Relaxed surfaces of V2P3O12 (R-3)

Miller indices refer to the conventional cell with roughly a = 8.3 Å, c = 21.6 Å. A slab's termination, or an adsorbate's site, needn't be the most stable one. Unless it was free, the lattice is the bulk crystal's, which may come from another functional.

A (01-12) slab with H added as an adsorbate (1 H, 48 O, 12 P and 8 V atoms, net moment 5 μB), relaxed in r2SCAN+U with the first 20 atoms held:
69
Lattice="8.3886 0 0 0 8.5772 0 0 0 26.5465" pbc="T T F"
O 3.516 1.444 5.882
O 0.414 5.754 6.224
P 3.007 1.091 7.196
O 2.786 5.672 7.169
O 1.461 1.265 7.417
P 1.234 5.326 7.352
O 3.225 8.137 7.575
O 1.236 3.852 7.767
O 7.254 0.859 7.894
O 6.992 3.449 7.885
V 0.108 2.319 7.988
O 5.049 5.042 7.958
V 4.023 6.611 8.026
O 5.681 7.501 8.067
O 3.684 1.842 8.394
O 0.888 6.125 8.679
P 6.072 4.265 8.806
P 6.514 8.533 8.866
O 3.564 6.596 9.694
O 0.365 2.281 9.792
O 6.922 5.3 9.561
O 7.58 7.775 9.708
O 5.344 3.417 9.826
O 5.636 0.687 9.857
V 4.153 1.925 10.127
V 8.369 6.215 10.213
O 2.969 0.37 10.451
O 2.687 3.124 10.485
P 1.201 3.136 10.808
O 0.698 4.584 10.769
P 2.916 7.51 10.871
O 1.479 7.06 11.037
O 7.492 6.405 11.889
O 4.569 1.848 11.991
O 3.758 7.143 12.081
O 0.911 2.537 12.161
O 6.854 1.951 13.031
P 5.436 1.489 13.175
P 7.173 5.847 13.264
O 7.652 4.401 13.372
O 5.682 5.893 13.548
O 5.399 0.05 13.611
V 0.02 2.763 13.82
V 4.225 7.104 13.921
O 2.778 8.376 14.213
O 3.034 5.664 14.314
O 7.994 6.719 14.277
O 0.758 1.194 14.415
O 4.748 2.393 14.37
O 1.572 3.683 14.419
P 1.858 0.469 15.201
P 2.3 4.717 15.236
O 7.532 2.837 15.592
O 4.706 7.159 15.696
V 4.295 2.379 16.022
O 2.661 1.509 16.055
O 3.334 3.972 16.125
V 8.286 6.687 16.07
O 1.314 5.472 16.168
O 1.186 8.092 16.184
O 7.062 5.202 16.406
O 5.135 0.878 16.472
O 6.952 7.79 16.636
P 7.013 3.722 16.692
P 5.396 7.924 16.856
O 5.537 3.315 16.998
O 7.816 3.504 18.028
O 4.938 7.607 18.201
H 7.937 2.577 18.272

A (01-12) slab with H added as an adsorbate (1 H, 48 O, 12 P and 8 V atoms, net moment 5 μB), relaxed in r2SCAN+U with the first 20 atoms held:
69
Lattice="8.3886 0 0 0 8.5772 0 0 0 26.5465" pbc="T T F"
O 3.516 1.444 5.882
O 0.414 5.754 6.224
P 3.007 1.091 7.196
O 2.786 5.672 7.169
O 1.461 1.265 7.417
P 1.234 5.326 7.352
O 3.225 8.137 7.575
O 1.236 3.852 7.767
O 7.254 0.859 7.894
O 6.992 3.449 7.885
V 0.108 2.319 7.988
O 5.049 5.042 7.958
V 4.023 6.611 8.026
O 5.681 7.501 8.067
O 3.684 1.842 8.394
O 0.888 6.125 8.679
P 6.072 4.265 8.806
P 6.514 8.533 8.866
O 3.564 6.596 9.694
O 0.365 2.281 9.792
O 6.926 5.298 9.557
O 7.583 7.784 9.708
O 5.341 3.418 9.822
O 5.64 0.687 9.857
V 4.163 1.915 10.135
V 8.363 6.232 10.215
O 2.984 0.363 10.476
O 2.681 3.104 10.525
P 1.193 3.147 10.801
O 0.702 4.587 10.778
P 2.92 7.496 10.878
O 1.47 7.069 11.023
O 7.488 6.4 11.875
O 4.63 1.863 11.964
O 3.753 7.081 12.066
O 0.888 2.557 12.185
O 6.905 1.895 13.025
P 5.455 1.455 13.169
P 7.177 5.817 13.25
O 7.682 4.371 13.295
O 5.394 0.002 13.532
O 5.69 5.829 13.539
V 0.011 2.733 13.821
V 4.209 7.031 13.921
O 3.008 5.527 14.236
O 2.712 8.259 14.156
O 0.764 1.164 14.33
O 4.819 2.347 14.345
O 8 6.68 14.26
O 1.422 3.641 14.57
P 1.836 0.401 15.152
P 2.303 4.695 15.287
O 7.41 2.787 15.388
O 4.7 7.167 15.626
O 2.655 1.421 15.966
V 4.28 2.287 15.995
O 3.342 3.95 16.143
V 8.267 6.654 16.067
O 1.112 8.09 16.144
O 1.385 5.523 16.197
O 7.169 5.093 16.306
O 5.177 0.811 16.67
P 7.278 3.618 16.699
O 6.917 7.664 16.658
P 5.36 7.857 16.892
O 5.642 3.365 17.056
H 5.236 4.233 17.24
O 8.14 3.188 17.787
O 4.869 7.282 18.137

A (01-12) slab with H added as an adsorbate (1 H, 48 O, 12 P and 8 V atoms, net moment 5 μB), relaxed in r2SCAN+U with the first 20 atoms held:
69
Lattice="8.3886 0 0 0 8.5772 0 0 0 26.5465" pbc="T T F"
O 3.516 1.444 5.882
O 0.414 5.754 6.224
P 3.007 1.091 7.196
O 2.786 5.672 7.169
O 1.461 1.265 7.417
P 1.234 5.326 7.352
O 3.225 8.137 7.575
O 1.236 3.852 7.767
O 7.254 0.859 7.894
O 6.992 3.449 7.885
V 0.108 2.319 7.988
O 5.049 5.042 7.958
V 4.023 6.611 8.026
O 5.681 7.501 8.067
O 3.684 1.842 8.394
O 0.888 6.125 8.679
P 6.072 4.265 8.806
P 6.514 8.533 8.866
O 3.564 6.596 9.694
O 0.365 2.281 9.792
O 6.92 5.299 9.562
O 7.583 7.778 9.701
O 5.342 3.416 9.825
O 5.638 0.687 9.858
V 4.158 1.921 10.132
V 8.365 6.221 10.213
O 2.978 0.362 10.464
O 2.684 3.118 10.498
P 1.198 3.139 10.805
O 0.699 4.586 10.771
P 2.915 7.5 10.872
O 1.475 7.063 11.033
O 7.493 6.438 11.877
O 4.577 1.835 11.988
O 3.744 7.109 12.086
O 0.902 2.538 12.166
O 6.868 1.889 13.016
P 5.446 1.455 13.168
P 7.208 5.827 13.241
O 7.689 4.395 13.297
O 5.385 0.01 13.593
O 5.717 5.858 13.557
V 0.031 2.728 13.819
V 4.234 7.055 13.912
O 3.053 5.581 14.284
O 8.019 6.702 14.268
O 2.82 8.289 14.297
O 0.78 1.095 14.39
O 4.768 2.348 14.368
O 1.59 3.583 14.457
P 1.873 0.448 15.218
P 2.324 4.649 15.229
O 7.492 2.803 15.465
O 4.793 7.021 15.694
V 4.325 2.318 16.029
H 6.046 5.346 15.957
O 2.675 1.487 16.063
O 3.374 3.949 16.128
O 1.3 5.421 16.12
V 8.361 6.705 16.055
O 1.213 8.071 16.232
O 6.942 5.117 16.268
O 5.139 0.784 16.434
P 7.104 3.542 16.748
O 6.972 7.7 16.653
P 5.411 7.858 16.859
O 5.577 3.206 16.989
O 7.974 3.459 17.905
O 4.93 7.531 18.191

A (01-12) slab with H added as an adsorbate (1 H, 48 O, 12 P and 8 V atoms, net moment 5 μB), relaxed in r2SCAN+U with the first 20 atoms held:
69
Lattice="8.3886 0 0 0 8.5772 0 0 0 26.5465" pbc="T T F"
O 3.516 1.444 5.882
O 0.414 5.754 6.224
P 3.007 1.091 7.196
O 2.786 5.672 7.169
O 1.461 1.265 7.417
P 1.234 5.326 7.352
O 3.225 8.137 7.575
O 1.236 3.852 7.767
O 7.254 0.859 7.894
O 6.992 3.449 7.885
V 0.108 2.319 7.988
O 5.049 5.042 7.958
V 4.023 6.611 8.026
O 5.681 7.501 8.067
O 3.684 1.842 8.394
O 0.888 6.125 8.679
P 6.072 4.265 8.806
P 6.514 8.533 8.866
O 3.564 6.596 9.694
O 0.365 2.281 9.792
O 6.927 5.3 9.554
O 7.584 7.785 9.709
O 5.344 3.416 9.825
O 5.638 0.683 9.857
V 4.165 1.906 10.151
V 8.369 6.231 10.205
O 2.961 0.371 10.447
O 2.679 3.095 10.546
P 1.189 3.146 10.805
O 0.707 4.591 10.773
P 2.911 7.507 10.868
O 1.456 7.079 11.014
O 7.46 6.385 11.873
O 4.644 1.815 11.99
O 3.738 7.124 12.056
O 0.844 2.569 12.179
O 6.91 1.821 13.068
P 7.168 5.801 13.239
P 5.422 1.468 13.255
O 7.563 4.343 13.324
O 5.665 5.95 13.544
O 5.346 0.023 13.685
V 8.377 2.672 13.834
V 4.206 7.026 13.925
O 2.985 5.561 14.171
O 7.985 6.679 14.25
O 0.864 1.14 14.295
O 2.801 8.212 14.314
O 4.829 2.411 14.362
O 1.419 3.672 14.492
P 1.863 0.421 15.233
P 2.303 4.692 15.214
O 7.527 2.745 15.402
O 4.652 6.945 15.812
O 2.667 1.447 16.044
V 8.277 6.583 16.038
V 4.315 2.368 16.104
O 3.3 3.972 16.113
O 1.401 5.549 16.145
O 7.174 5.051 16.234
O 1.077 8.107 16.173
O 5.148 0.719 16.661
P 7.18 3.584 16.708
O 6.936 7.611 16.742
P 5.401 7.819 16.805
O 5.654 3.25 16.931
O 8.055 3.24 17.827
O 4.944 7.382 18.244
H 4.469 6.544 18.253

A (01-12) slab with H added as an adsorbate (1 H, 48 O, 12 P and 8 V atoms, net moment 5 μB), relaxed in r2SCAN+U with the first 20 atoms held:
69
Lattice="8.3886 0 0 0 8.5772 0 0 0 26.5465" pbc="T T F"
O 3.516 1.444 5.882
O 0.414 5.754 6.224
P 3.007 1.091 7.196
O 2.786 5.672 7.169
O 1.461 1.265 7.417
P 1.234 5.326 7.352
O 3.225 8.137 7.575
O 1.236 3.852 7.767
O 7.254 0.859 7.894
O 6.992 3.449 7.885
V 0.108 2.319 7.988
O 5.049 5.042 7.958
V 4.023 6.611 8.026
O 5.681 7.501 8.067
O 3.684 1.842 8.394
O 0.888 6.125 8.679
P 6.072 4.265 8.806
P 6.514 8.533 8.866
O 3.564 6.596 9.694
O 0.365 2.281 9.792
O 6.93 5.303 9.547
O 7.588 7.788 9.706
O 5.348 3.418 9.826
O 5.642 0.684 9.86
V 4.174 1.911 10.154
V 8.36 6.236 10.208
O 2.986 0.361 10.48
O 2.681 3.103 10.534
P 1.194 3.153 10.789
O 0.703 4.59 10.78
P 2.916 7.495 10.878
O 1.464 7.07 11.023
O 7.467 6.384 11.856
O 4.632 1.866 11.978
O 3.74 7.079 12.074
O 0.85 2.545 12.161
O 6.856 1.924 13.101
P 7.149 5.815 13.233
P 5.378 1.495 13.26
O 7.655 4.373 13.314
O 5.664 5.843 13.524
O 5.379 0.013 13.561
V 8.379 2.705 13.773
V 4.206 7.057 13.924
O 7.964 6.711 14.224
O 2.721 8.296 14.159
O 0.708 1.131 14.281
O 3.004 5.555 14.268
O 4.75 2.334 14.395
O 1.463 3.617 14.468
P 1.808 0.424 15.13
P 2.262 4.677 15.245
O 7.543 2.801 15.471
O 4.667 7.136 15.663
O 2.532 1.458 15.981
V 8.22 6.672 16.021
O 1.281 5.467 16.138
O 1.088 8.064 16.099
V 4.223 2.326 16.165
O 3.265 3.927 16.157
O 7.044 5.158 16.22
P 7.041 3.7 16.605
O 6.887 7.733 16.646
O 5.012 0.782 16.677
P 5.327 7.832 16.906
O 5.652 3.252 17.023
O 8.011 3.558 17.837
H 8.049 2.672 18.213
O 4.892 7.317 18.196

A (01-12) slab with H added as an adsorbate (1 H, 48 O, 12 P and 8 V atoms, net moment 5 μB), relaxed in r2SCAN+U with the first 20 atoms held:
69
Lattice="8.3886 0 0 0 8.5772 0 0 0 26.5465" pbc="T T F"
O 3.516 1.444 5.882
O 0.414 5.754 6.224
P 3.007 1.091 7.196
O 2.786 5.672 7.169
O 1.461 1.265 7.417
P 1.234 5.326 7.352
O 3.225 8.137 7.575
O 1.236 3.852 7.767
O 7.254 0.859 7.894
O 6.992 3.449 7.885
V 0.108 2.319 7.988
O 5.049 5.042 7.958
V 4.023 6.611 8.026
O 5.681 7.501 8.067
O 3.684 1.842 8.394
O 0.888 6.125 8.679
P 6.072 4.265 8.806
P 6.514 8.533 8.866
O 3.564 6.596 9.694
O 0.365 2.281 9.792
O 6.93 5.298 9.553
O 7.582 7.783 9.709
O 5.342 3.416 9.824
O 5.639 0.684 9.857
V 4.164 1.904 10.149
V 8.37 6.232 10.205
O 2.959 0.372 10.444
O 2.68 3.093 10.549
P 1.189 3.146 10.804
O 0.712 4.593 10.771
P 2.913 7.508 10.869
O 1.458 7.08 11.015
O 7.462 6.385 11.873
O 4.641 1.811 11.993
O 3.746 7.13 12.054
O 0.84 2.569 12.178
O 6.908 1.821 13.071
P 7.17 5.801 13.24
P 5.418 1.472 13.259
O 7.555 4.341 13.32
O 5.668 5.956 13.55
O 5.342 0.029 13.7
V 8.374 2.671 13.831
V 4.207 7.03 13.928
O 2.989 5.56 14.169
O 7.995 6.678 14.243
O 0.865 1.146 14.293
O 2.792 8.207 14.307
O 4.829 2.42 14.364
O 1.418 3.676 14.484
P 1.862 0.422 15.23
P 2.299 4.695 15.21
O 7.531 2.744 15.406
O 4.647 6.955 15.818
O 2.677 1.442 16.036
V 8.273 6.588 16.035
V 4.313 2.38 16.106
O 3.292 3.971 16.111
O 1.396 5.55 16.14
O 7.162 5.055 16.202
O 1.073 8.113 16.17
O 5.156 0.733 16.67
P 7.18 3.595 16.701
O 6.929 7.603 16.737
P 5.394 7.832 16.807
O 5.655 3.257 16.93
O 8.054 3.274 17.827
H 4.667 6.495 18.322
O 4.929 7.42 18.25

A (01-12) slab with H added as an adsorbate (1 H, 48 O, 12 P and 8 V atoms, net moment 5 μB), relaxed in r2SCAN+U with the first 20 atoms held:
69
Lattice="8.3886 0 0 0 8.5772 0 0 0 26.5465" pbc="T T F"
O 3.516 1.444 5.882
O 0.414 5.754 6.224
P 3.007 1.091 7.196
O 2.786 5.672 7.169
O 1.461 1.265 7.417
P 1.234 5.326 7.352
O 3.225 8.137 7.575
O 1.236 3.852 7.767
O 7.254 0.859 7.894
O 6.992 3.449 7.885
V 0.108 2.319 7.988
O 5.049 5.042 7.958
V 4.023 6.611 8.026
O 5.681 7.501 8.067
O 3.684 1.842 8.394
O 0.888 6.125 8.679
P 6.072 4.265 8.806
P 6.514 8.533 8.866
O 3.564 6.596 9.694
O 0.365 2.281 9.792
O 6.931 5.297 9.552
O 7.582 7.785 9.71
O 5.343 3.417 9.823
O 5.642 0.686 9.858
V 4.169 1.911 10.142
V 8.362 6.236 10.212
O 2.982 0.367 10.471
O 2.684 3.099 10.534
P 1.195 3.148 10.794
O 0.711 4.587 10.784
P 2.916 7.5 10.878
O 1.462 7.077 11.015
O 7.481 6.377 11.864
O 4.645 1.857 11.972
O 3.733 7.097 12.077
O 0.87 2.542 12.171
O 6.9 1.899 13.076
P 5.445 1.462 13.205
P 7.149 5.804 13.239
O 7.656 4.36 13.314
O 5.66 5.82 13.508
O 5.396 0.003 13.557
V 0.038 2.724 13.802
V 4.209 7.046 13.94
O 2.959 5.584 14.23
O 7.954 6.692 14.242
O 2.759 8.323 14.22
O 0.767 1.162 14.329
O 4.798 2.35 14.361
O 1.45 3.644 14.482
P 1.836 0.428 15.197
P 2.281 4.706 15.256
O 7.525 2.788 15.466
O 4.7 7.102 15.644
V 4.256 2.318 16.03
V 8.218 6.654 16.042
O 2.574 1.468 16.056
O 3.301 3.97 16.119
O 1.089 8.076 16.14
O 1.298 5.478 16.157
O 7.063 5.125 16.257
O 5.088 0.761 16.643
P 7.018 3.663 16.621
O 6.899 7.684 16.676
P 5.327 7.833 16.902
O 5.614 3.228 17.004
O 7.97 3.481 17.859
O 4.862 7.296 18.173
H 7.952 2.601 18.254

A (01-12) slab (48 O, 12 P and 8 V atoms, net moment 4 μB), relaxed in r2SCAN+U with the first 20 atoms held:
68
Lattice="8.3886 0 0 0 8.5772 0 0 0 26.5465" pbc="T T F"
O 3.516 1.444 5.882
O 0.414 5.754 6.224
P 3.007 1.091 7.196
O 2.786 5.672 7.169
O 1.461 1.265 7.417
P 1.234 5.326 7.352
O 3.225 8.137 7.575
O 1.236 3.852 7.767
O 7.254 0.859 7.894
O 6.992 3.449 7.885
V 0.108 2.319 7.988
O 5.049 5.042 7.958
V 4.023 6.611 8.026
O 5.681 7.501 8.067
O 3.684 1.842 8.394
O 0.888 6.125 8.679
P 6.072 4.265 8.806
P 6.514 8.533 8.866
O 3.564 6.596 9.694
O 0.365 2.281 9.792
O 6.929 5.294 9.56
O 7.58 7.783 9.71
O 5.338 3.414 9.82
O 5.64 0.688 9.857
V 4.161 1.904 10.134
V 8.373 6.234 10.211
O 2.98 0.365 10.467
O 2.683 3.091 10.539
P 1.191 3.145 10.804
O 0.715 4.591 10.773
P 2.924 7.497 10.886
O 1.461 7.082 11.01
O 7.477 6.396 11.883
O 4.647 1.826 11.988
O 3.744 7.094 12.068
O 0.865 2.568 12.183
O 6.931 1.84 13.047
P 5.472 1.443 13.195
O 7.582 4.348 13.312
P 7.203 5.817 13.26
O 5.704 5.966 13.586
O 5.381 0.02 13.66
V 0.028 2.708 13.848
V 4.224 7.026 13.972
O 3.01 5.563 14.225
O 0.87 1.165 14.322
O 8.059 6.656 14.256
O 2.818 8.249 14.268
O 4.834 2.383 14.35
O 1.431 3.688 14.497
P 1.894 0.429 15.226
P 2.313 4.697 15.265
O 7.519 2.776 15.397
O 4.633 7.009 15.815
O 2.697 1.465 16.03
V 4.389 2.33 16.025
O 3.349 3.908 16.071
V 8.271 6.624 16.077
O 1.407 5.507 16.199
O 1.132 8.095 16.162
O 7.166 5.071 16.257
O 5.148 0.794 16.422
O 6.918 7.66 16.61
P 7.169 3.606 16.707
O 5.614 3.266 16.896
P 5.363 7.842 16.885
O 7.985 3.201 17.845
O 4.971 7.645 18.271
